Relaxed point defects in Al2Mo3O12 (Pbcn)

Each is one defect in a periodic cell, named by the atoms that it adds and removes. Nearby atoms may have rearranged, and its site needn't be the most stable one. Unless it was free, the lattice is the bulk crystal's, which may come from another functional.

Cd in place of one Al atom (Al7CdMo12O48, charge -1), loosely relaxed in r2SCAN:
68
Lattice="0 9.0476 0 0 0 9.1303 12.541 0 0" pbc="T T T"
O 9.328 1.377 0.095
O 9.256 6.31 0.081
O 3.103 7.566 0.053
Cd 1.597 2.246 0.219
Al 4.774 6.817 0.308
O 12.051 1.652 0.541
O 6.503 6.032 0.635
O 8.258 3.735 0.824
O 11.575 5.442 0.962
O 10.884 8.123 1.02
Mo 10.652 0.834 1.121
O 6.951 1.424 1.13
Mo 8.099 5.469 1.095
O 5.232 8.216 1.465
O 4.146 5.782 1.742
O 1.334 3.894 1.828
O 2.15 0.969 1.946
Mo 6.323 0.262 2.292
Mo 12.533 4.864 2.338
O 10.403 1.361 2.787
O 8.33 5.791 2.819
O 7.599 8.331 3.038
O 0.641 6.267 3.199
O 11.522 3.83 3.364
Mo 4.477 5.436 3.43
O 5.415 1.105 3.534
Mo 1.852 0.961 3.649
O 4.834 3.718 3.61
O 5.905 6.373 3.892
O 0.218 1.538 4.011
O 2.053 8.331 4.135
Al 11.047 2.267 4.3
Al 7.731 6.821 4.282
O 3.072 5.891 4.37
O 3.063 1.937 4.486
O 9.346 3.055 4.526
Al 1.438 6.75 4.816
O 9.481 7.223 4.803
Al 4.834 2.295 4.853
O 10.503 0.771 5.325
O 6.656 2.664 5.263
O 12.317 7.621 5.332
O 7.785 5.302 5.44
O 0.772 5.181 5.519
O 7.076 7.958 5.621
Mo 8.115 3.573 5.65
Mo 10.686 8.13 5.739
O 11.574 3.007 5.942
O 4.935 0.841 6.112
O 4.323 3.464 6.21
O 2.186 7.175 6.474
Mo 12.366 4.359 6.746
Mo 6.197 8.887 6.832
O 8.628 3.19 7.296
O 11.17 5.475 7.448
O 10.459 7.972 7.487
O 7.316 0.891 7.673
O 1.653 0.582 7.798
Mo 4.644 3.735 7.928
O 0.943 3.835 7.957
O 5.475 7.807 8.003
Mo 1.816 7.917 8.024
O 6.294 3.263 8.302
O 4.399 5.449 8.251
O 0.286 7.242 8.594
Al 7.826 2.313 8.802
Al 11.042 6.757 8.85
O 3.662 2.752 8.95

Cd in place of one Al atom (Al7CdMo12O48, charge +1), loosely relaxed in r2SCAN:
68
Lattice="0 9.0476 0 0 0 9.1303 12.541 0 0" pbc="T T T"
O 9.26 1.376 0.075
O 9.35 6.129 0.056
O 3.036 7.426 0.111
Al 4.786 6.637 0.239
O 12.017 1.594 0.3
O 6.501 5.945 0.398
Cd 1.374 2.561 0.583
O 8.102 3.656 0.782
Mo 8.066 5.395 1.007
O 11.769 5.633 1.003
O 10.809 8.163 1.005
Mo 10.622 0.881 1.064
O 6.918 1.392 1.225
O 5.275 8.133 1.266
O 4.184 5.779 1.761
O 2.183 1.048 1.938
O 1.49 4.155 2.033
Mo 6.246 0.158 2.263
Mo 0.039 5.048 2.456
O 10.495 1.492 2.717
O 8.235 5.762 2.728
O 7.543 8.294 3.043
O 0.603 6.464 3.318
O 5.21 0.966 3.443
O 11.561 3.939 3.391
Mo 4.467 5.457 3.459
O 4.778 3.725 3.614
Mo 1.882 1.041 3.664
O 5.903 6.367 3.907
O 0.255 1.619 3.987
Al 7.749 6.799 4.248
O 2.088 8.439 4.209
Al 11.097 2.331 4.318
O 3.097 6.02 4.41
O 3.034 2.032 4.559
Al 4.856 2.226 4.739
O 9.424 3.055 4.662
O 9.514 7.235 4.736
Al 1.487 6.866 4.884
O 6.65 2.613 5.06
O 10.592 0.79 5.318
O 7.789 5.274 5.393
O 12.354 7.637 5.435
Mo 8.044 3.541 5.613
O 0.966 5.24 5.572
O 7.093 7.93 5.632
Mo 10.694 8.135 5.72
O 11.756 3.078 5.962
O 4.949 0.819 6.065
O 4.37 3.455 6.189
O 2.222 7.415 6.58
Mo 0.106 4.346 6.793
Mo 6.091 8.74 6.818
O 8.254 3.125 7.32
O 10.416 7.897 7.456
O 11.55 5.483 7.593
O 7.123 0.676 7.838
O 5.206 7.532 7.78
O 2.258 1.038 7.857
Mo 4.297 3.378 7.903
O 1.383 3.744 7.876
Mo 1.957 8.162 8.117
O 5.861 2.929 8.467
O 4.097 5.022 8.456
O 3.34 1.75 8.566
O 0.344 7.726 8.575
Al 7.668 2.189 8.84
Al 11.061 6.815 8.861

Cd in place of one Al atom (Al7CdMo12O48, atomic moments summing to 0.9 μB), relaxed in r2SCAN:
68
Lattice="0 9.0476 0 0 0 9.1303 12.541 0 0" pbc="T T T"
O 9.326 1.378 0.086
O 9.259 6.318 0.098
O 3.087 7.569 0.067
Cd 1.593 2.262 0.252
Al 4.771 6.807 0.308
O 12.044 1.691 0.507
O 6.492 6.018 0.62
O 8.256 3.732 0.817
O 11.57 5.446 0.974
O 10.915 8.14 0.992
Mo 10.655 0.852 1.1
O 6.955 1.425 1.131
Mo 8.087 5.463 1.094
O 5.23 8.218 1.445
O 4.136 5.787 1.748
O 1.341 3.888 1.826
O 2.124 0.933 1.906
Mo 6.318 0.261 2.284
Mo 12.536 4.862 2.342
O 10.416 1.371 2.771
O 8.31 5.78 2.818
O 7.591 8.329 3.033
O 0.651 6.248 3.212
O 11.539 3.822 3.371
Mo 4.472 5.446 3.437
O 5.404 1.11 3.52
Mo 1.846 0.965 3.634
O 4.819 3.728 3.624
O 5.899 6.382 3.892
O 0.215 1.545 3.993
O 2.041 8.34 4.126
Al 11.033 2.263 4.299
Al 7.72 6.824 4.277
O 3.069 5.912 4.382
O 3.053 1.943 4.457
O 9.359 3.058 4.54
Al 4.838 2.29 4.848
Al 1.443 6.748 4.823
O 9.48 7.225 4.784
O 10.524 0.767 5.318
O 6.654 2.664 5.257
O 12.314 7.599 5.314
O 7.783 5.305 5.439
O 0.8 5.186 5.573
O 7.078 7.961 5.622
Mo 8.106 3.578 5.652
Mo 10.686 8.117 5.721
O 11.597 2.998 5.936
O 4.922 0.83 6.094
O 4.314 3.446 6.214
O 2.187 7.228 6.469
Mo 12.38 4.342 6.768
Mo 6.177 8.874 6.828
O 8.607 3.187 7.298
O 11.166 5.437 7.46
O 10.466 7.943 7.469
O 7.279 0.885 7.688
O 1.596 0.59 7.844
Mo 4.62 3.712 7.934
O 0.945 3.813 7.998
O 5.444 7.771 7.977
Mo 1.802 7.92 8.04
O 6.275 3.277 8.309
O 4.331 5.419 8.281
O 0.283 7.199 8.586
Al 7.804 2.312 8.801
Al 11.026 6.748 8.844
O 3.655 2.671 8.932
